Relaxed structures: Fm-3m Ba2MgWO6(110) on P213 ZrOS(110)

1 cell of Ba2MgWO6(110) on 1 of ZrOS(110), with [1-10] along [001]; the film is strained by +0.0% and +0.0% in the plane and +0.2% along its normal. The learned potential PET-MAD placed the film on the substrate, for up to three pairs of terminations. DFT then relaxed up to 6 Å on each side of the interface, with the rest of the substrate held and the rest of the film rigid, and the same atoms of each slab alone.

The interface (14 Ba, 7 Mg, 62 O, 20 S, 7 W and 20 Zr atoms), relaxed in r2SCAN+rVV10:
130
Lattice="5.708 0 0 0 8.0724 0 0 0 53.76" pbc="T T F"
S 5.125 6.307 6.749
S 0.274 2.587 7.242
O 2.346 5.165 7.52
Zr 4.727 0.52 7.768
O 3.213 1.991 8.06
Zr 3.85 4.045 8.08
Zr 1.07 5.971 8.791
O 0.639 8.054 8.789
Zr 1.822 1.511 9.495
O 5.167 4.804 9.457
S 3.314 7.425 9.546
S 2.386 4.021 10.189
S 5.21 2.026 10.796
O 2.308 1.268 11.511
Zr 4.704 4.633 11.503
S 0.479 6.715 11.506
Zr 3.876 0 12.079
O 3.394 6.054 12.271
O 0.54 4.036 12.761
Zr 1.022 2.018 12.953
O 5.168 0.764 13.525
S 3.327 3.367 13.525
Zr 1.832 5.482 13.525
S 2.381 0 14.194
S 5.235 6.054 14.874
Zr 4.686 0.572 15.543
S 0.473 2.687 15.543
O 2.314 5.291 15.543
Zr 3.876 4.036 16.115
O 3.394 2.018 16.307
O 0.54 0 16.797
Zr 1.022 6.054 16.989
Zr 1.832 1.446 17.561
O 5.168 4.8 17.561
S 3.327 7.404 17.561
S 2.381 4.036 18.23
S 5.235 2.018 18.911
O 2.314 1.254 19.579
Zr 4.686 4.609 19.579
S 0.473 6.723 19.579
Zr 3.876 0 20.152
O 3.394 6.054 20.343
O 0.54 4.036 20.834
Zr 1.023 2.02 21.032
O 5.152 0.793 21.614
S 3.338 3.356 21.606
Zr 1.839 5.459 21.559
S 2.357 0.023 22.278
S 5.195 6.076 22.857
O 2.289 5.23 23.547
Zr 4.615 0.641 23.642
S 0.479 2.711 23.674
Zr 3.925 4.183 24.308
O 3.472 2.158 24.553
Zr 0.981 6.061 24.886
O 0.381 8.06 24.954
S 3.179 7.374 25.479
Zr 1.804 1.431 25.626
O 5.157 4.995 25.685
S 2.235 4.306 26.41
O 0.46 1.431 27.232
O 3.011 1.446 27.374
Ba 4.608 3.313 28.297
Ba 4.526 7.418 28.307
O 1.657 7.382 28.584
W 1.683 1.267 28.75
Mg 1.729 5.267 28.751
O 1.626 3.153 28.961
O 0.22 1.146 29.952
O 3.056 1.151 30.028
O 0.17 5.337 29.989
O 3.234 5.333 29.996
Mg 4.54 1.234 31.441
O 4.55 3.367 31.396
W 4.555 5.29 31.395
Ba 1.698 3.268 31.524
O 4.545 7.194 31.498
Ba 1.685 7.28 31.464
O 0.218 5.262 32.768
O 3.177 5.261 32.767
O 0.327 1.241 32.94
O 3.059 1.241 32.94
W 1.693 1.24 34.307
O 1.694 3.159 34.309
Ba 4.548 3.259 34.307
Mg 1.693 5.277 34.307
Ba 4.547 7.294 34.308
O 1.692 7.394 34.306
O 0.327 1.24 35.675
O 3.059 1.24 35.675
O 0.205 5.277 35.8
O 3.181 5.278 35.8
Mg 4.547 1.24 37.167
Ba 1.693 3.258 37.167
O 4.546 3.358 37.166
W 4.547 5.277 37.167
O 4.548 7.195 37.169
Ba 1.694 7.295 37.167
O 0.205 5.276 38.535
O 3.181 5.277 38.535
O 0.327 1.241 38.659
O 3.059 1.241 38.659
W 1.693 1.24 40.027
O 1.694 3.159 40.028
Ba 4.548 3.259 40.026
Mg 1.693 5.277 40.027
Ba 4.547 7.294 40.027
O 1.692 7.394 40.025
O 0.327 1.24 41.394
O 3.059 1.24 41.394
O 0.205 5.277 41.519
O 3.181 5.278 41.519
Mg 4.547 1.241 42.899
Ba 1.694 3.178 42.914
O 4.545 3.358 42.872
W 4.547 5.278 42.857
O 4.547 7.196 42.876
Ba 1.694 7.377 42.916
O 0.151 5.274 44.288
O 3.233 5.275 44.288
O 0.325 1.242 44.359
O 3.06 1.241 44.358
Mg 1.692 5.279 45.438
Ba 4.548 3.081 45.728
Ba 4.547 7.475 45.73
O 1.691 3.249 45.769
O 1.691 7.304 45.765
W 1.692 1.242 45.911
O 0.281 1.24 47.015
O 3.102 1.24 47.014

The strained slab of Fm-3m Ba2MgWO6(110) alone (14 Ba, 7 Mg, 42 O and 7 W atoms), relaxed in r2SCAN+rVV10:
70
Lattice="5.708 0 0 0 8.0724 0 0 0 33.6" pbc="T T F"
O 0.279 1.25 6.938
O 3.093 1.249 6.938
W 1.686 1.25 8.04
Ba 4.54 3.1 8.24
O 1.686 3.257 8.197
O 1.686 7.314 8.197
Ba 4.54 7.471 8.239
Mg 1.686 5.286 8.525
O 0.315 1.25 9.603
O 3.056 1.25 9.603
O 0.145 5.285 9.664
O 3.228 5.286 9.665
Ba 1.686 3.177 11.041
Ba 1.686 7.394 11.04
Mg 4.54 1.25 11.062
O 4.54 3.365 11.084
W 4.54 5.286 11.101
O 4.54 7.206 11.084
O 0.204 5.285 12.421
O 3.168 5.286 12.422
O 3.053 1.249 12.576
O 0.32 1.25 12.576
W 1.686 1.249 13.944
O 1.687 3.168 13.945
Ba 4.541 3.268 13.944
Mg 1.686 5.285 13.944
Ba 4.54 7.303 13.944
O 1.685 7.403 13.942
O 0.32 1.249 15.311
O 3.053 1.248 15.311
O 0.199 5.286 15.436
O 3.174 5.286 15.436
Mg 4.54 1.249 16.804
Ba 1.686 3.267 16.804
O 4.539 3.367 16.802
W 4.54 5.285 16.804
O 4.541 7.204 16.805
Ba 1.687 7.304 16.803
O 0.199 5.285 18.171
O 3.174 5.285 18.171
O 3.053 1.249 18.296
O 0.32 1.25 18.296
W 1.686 1.249 19.663
O 1.687 3.168 19.665
Ba 4.541 3.268 19.663
Mg 1.686 5.285 19.663
Ba 4.54 7.303 19.664
O 1.685 7.403 19.662
O 0.32 1.249 21.031
O 3.053 1.248 21.031
O 0.199 5.286 21.156
O 3.174 5.286 21.156
Mg 4.54 1.25 22.536
O 4.538 3.367 22.509
W 4.54 5.286 22.494
O 4.54 7.205 22.513
Ba 1.687 3.186 22.551
Ba 1.687 7.386 22.552
O 0.144 5.283 23.925
O 3.226 5.284 23.924
O 3.053 1.25 23.995
O 0.318 1.251 23.996
Mg 1.685 5.287 25.074
Ba 4.541 3.09 25.364
O 1.684 3.258 25.405
O 1.684 7.312 25.401
Ba 4.54 7.483 25.367
W 1.685 1.251 25.548
O 0.275 1.249 26.651
O 3.095 1.249 26.651
